Relaxed surfaces of Na2PbO2 (P-1)

Miller indices refer to the conventional cell with roughly a = 6.7 Å, b = 6.9 Å, c = 8.8 Å, alpha = 74.4°, beta = 67.6°, gamma = 60.4°. A slab's termination, or an adsorbate's site, needn't be the most stable one. Unless it was free, the lattice is the bulk crystal's, which may come from another functional.

A (011) slab (24 Na, 24 O and 12 Pb atoms), relaxed in r2SCAN+rVV10:
60
Lattice="6.7285 0 0 0.2307 9.6157 0 0 0 28.0933" pbc="T T F"
Na 1.129 8.8 7.43
Na 4.477 8.98 7.455
Pb 4.302 5.733 7.615
O 2.825 7.24 7.731
O 2.488 0.986 7.841
Pb 0.82 2.384 7.837
O 5.97 7.157 7.823
O 6.087 0.854 7.909
Na 4.333 2.302 7.912
Na 1.039 5.803 7.883
O 4.411 5.663 9.874
Na 2.652 7.129 10.011
Pb 2.656 0.849 10.125
O 1.049 2.383 10.107
Pb 5.97 7.237 10.06
O 4.146 2.357 10.203
Na 5.959 0.981 10.302
O 0.824 5.816 10.255
Na 5.954 4.017 10.487
Na 2.632 4.133 10.49
Na 4.289 2.46 12.522
Na 0.953 2.588 12.503
O 6.067 0.775 12.733
Na 0.966 5.602 12.734
O 2.757 4.194 12.899
O 5.855 4.254 12.882
Pb 4.216 5.725 12.934
Pb 1.109 8.924 12.87
O 2.476 0.854 12.992
Na 4.483 9.055 13.021
Na 5.86 0.853 15.072
O 1.14 9.054 15.102
Pb 2.506 0.984 15.224
Pb 6.128 4.183 15.159
O 0.858 5.714 15.195
O 4.489 5.654 15.212
Na 2.649 4.306 15.36
O 4.277 9.133 15.361
Na 2.663 7.32 15.59
Na 6.055 7.448 15.571
Na 0.984 5.774 17.604
Na 4.39 5.89 17.606
O 2.792 4.092 17.838
Na 4.385 8.927 17.792
O 6.198 7.55 17.891
Pb 4.374 2.671 18.033
O 2.566 7.525 17.987
Pb 0.959 9.059 17.969
Na 0.964 2.778 18.083
O 5.933 4.244 18.219
Na 2.576 4.105 20.211
Na 6.011 7.606 20.181
O 4.257 9.054 20.185
O 4.373 2.751 20.27
Pb 2.796 7.524 20.257
O 1.128 8.922 20.252
O 0.791 2.668 20.362
Pb 6.042 4.175 20.478
Na 5.867 0.928 20.638
Na 2.486 1.108 20.664

A (010) slab (16 Na, 16 O and 8 Pb atoms), relaxed in r2SCAN+rVV10:
40
Lattice="6.7285 0 0 -3.2172 8.1066 0 0 0 26.1374" pbc="T T F"
Pb -0.597 6.543 7.597
Na 2.795 6.484 7.848
Pb 4.368 3.482 8.457
O 0.98 7.532 8.555
O -2.136 7.602 8.58
Na 1.058 3.402 8.757
O 2.833 4.683 9.342
O -0.704 4.66 9.436
Na 6.014 0.569 9.671
Na 2.666 0.638 9.813
O 4.483 2.25 10.316
Na 1.107 6.151 10.352
Na -2.244 6.254 10.427
O 0.871 2.151 10.71
Na 2.71 3.342 11.237
Pb -0.697 3.406 11.378
O -0.439 7.278 11.722
O 2.649 7.344 11.724
Na 0.978 0.388 12.438
Pb 4.237 0.37 12.671
Pb 2.89 5.882 13.467
Na -0.58 5.864 13.699
O 1.26 7.014 14.413
O -2.38 7.081 14.416
Pb 1.095 2.846 14.759
Na 4.417 2.91 14.901
O -0.473 4.101 15.428
Na -0.575 8.105 15.71
Na 6.019 0.101 15.785
O 2.643 4.002 15.822
Na 4.46 5.614 16.324
Na 1.113 5.683 16.467
O 1.102 1.592 16.701
O 4.293 1.569 16.795
Na -0.66 2.85 17.38
O -0.683 6.756 17.558
O 2.929 6.827 17.583
Pb 2.758 2.769 17.681
Na 1.114 7.875 18.29
Pb -2.222 7.815 18.54
